Relaxed structures from a DFT study of SiCl2 adsorbed on Mo(110)

They can include metastable forms and reference structures, such as a clean host or a free molecule. Learned potentials proposed many of the starting structures, and made any amorphous part.

A slab (Cl2Mo64Si), relaxed in rev-vdW-DF2 with the first 32 atoms held:
67
Lattice="10.9074 0 0 -3.6358 10.2836 0 0 0 22.5" pbc="T T F"
Mo 0 0 6
Mo 2.727 0 6
Mo 5.454 0 6
Mo 8.181 0 6
Mo -0.909 2.571 6
Mo 1.818 2.571 6
Mo 4.545 2.571 6
Mo 7.272 2.571 6
Mo -1.818 5.142 6
Mo 0.909 5.142 6
Mo 3.636 5.142 6
Mo 6.363 5.142 6
Mo -2.727 7.713 6
Mo 0 7.713 6
Mo 2.727 7.713 6
Mo 5.454 7.713 6
Mo 0.909 1.285 8.226
Mo 3.636 1.285 8.226
Mo 6.363 1.285 8.226
Mo 9.089 1.285 8.226
Mo 0 3.856 8.226
Mo 2.727 3.856 8.226
Mo 5.454 3.856 8.226
Mo 8.181 3.856 8.226
Mo -0.909 6.427 8.226
Mo 1.818 6.427 8.226
Mo 4.545 6.427 8.226
Mo 7.272 6.427 8.226
Mo -1.818 8.998 8.226
Mo 0.909 8.998 8.226
Mo 3.636 8.998 8.226
Mo 6.363 8.998 8.226
Mo 3.631 5.125 10.446
Mo 0.007 0.007 10.463
Mo 1.817 2.568 10.471
Mo 4.549 2.569 10.46
Mo 7.271 2.571 10.457
Mo 9.995 2.573 10.468
Mo -1.819 5.147 10.463
Mo 0.908 5.146 10.472
Mo 6.362 5.144 10.464
Mo -0.002 7.715 10.459
Mo 2.73 7.705 10.469
Mo 5.444 7.725 10.46
Mo 8.168 7.719 10.473
Mo -0.906 10.281 10.46
Mo 1.826 10.28 10.462
Mo 4.559 10.278 10.473
Mo 0.927 1.302 12.589
Mo 3.637 1.288 12.6
Mo 6.349 1.32 12.597
Mo 9.095 1.323 12.587
Mo 5.464 3.829 12.606
Mo 0 3.863 12.607
Mo 2.728 3.854 12.597
Mo 8.186 3.865 12.605
Mo -0.921 6.423 12.609
Mo 1.79 6.419 12.591
Mo 4.553 6.374 12.621
Mo 7.287 6.408 12.601
Mo -1.782 8.995 12.595
Mo 0.883 9.001 12.594
Mo 3.615 9.037 12.653
Mo 6.395 9.032 12.688
Si 4.9 7.736 14.593
Cl 3.3 9.242 15.223
Cl 6.602 8.998 15.264

A slab (Cl2Mo64Si), relaxed in rev-vdW-DF2 with the first 32 atoms held:
67
Lattice="10.9074 0 0 -3.6358 10.2836 0 0 0 22.5" pbc="T T F"
Mo 0 0 6
Mo 2.727 0 6
Mo 5.454 0 6
Mo 8.181 0 6
Mo -0.909 2.571 6
Mo 1.818 2.571 6
Mo 4.545 2.571 6
Mo 7.272 2.571 6
Mo -1.818 5.142 6
Mo 0.909 5.142 6
Mo 3.636 5.142 6
Mo 6.363 5.142 6
Mo -2.727 7.713 6
Mo 0 7.713 6
Mo 2.727 7.713 6
Mo 5.454 7.713 6
Mo 0.909 1.285 8.226
Mo 3.636 1.285 8.226
Mo 6.363 1.285 8.226
Mo 9.089 1.285 8.226
Mo 0 3.856 8.226
Mo 2.727 3.856 8.226
Mo 5.454 3.856 8.226
Mo 8.181 3.856 8.226
Mo -0.909 6.427 8.226
Mo 1.818 6.427 8.226
Mo 4.545 6.427 8.226
Mo 7.272 6.427 8.226
Mo -1.818 8.998 8.226
Mo 0.909 8.998 8.226
Mo 3.636 8.998 8.226
Mo 6.363 8.998 8.226
Mo 2.718 0.006 10.473
Mo 5.451 0.001 10.455
Mo 10.896 0.008 10.468
Mo -0.896 2.571 10.461
Mo 1.824 2.577 10.462
Mo 4.55 2.568 10.464
Mo 7.276 2.568 10.462
Mo 0.904 5.143 10.463
Mo 3.634 5.143 10.474
Mo 6.367 5.138 10.464
Mo 9.088 5.144 10.455
Mo -0.002 7.714 10.452
Mo 2.724 7.716 10.463
Mo 5.45 7.705 10.462
Mo 8.172 7.719 10.473
Mo 4.549 10.272 10.461
Mo 3.675 1.285 12.594
Mo 6.351 1.288 12.604
Mo 9.062 1.305 12.636
Mo -0.009 3.877 12.59
Mo 2.733 3.869 12.589
Mo 5.452 3.858 12.602
Mo 8.174 3.867 12.604
Mo -0.9 6.418 12.606
Mo 1.804 6.437 12.601
Mo 4.535 6.417 12.589
Mo 7.285 6.391 12.594
Mo -1.78 8.971 12.568
Mo 0.921 8.993 12.605
Mo 3.614 9 12.59
Mo 0.933 1.311 12.676
Mo 6.346 8.967 12.676
Si 10 0.644 14.815
Cl 1.274 1.123 15.183
Cl 6.636 8.71 15.183
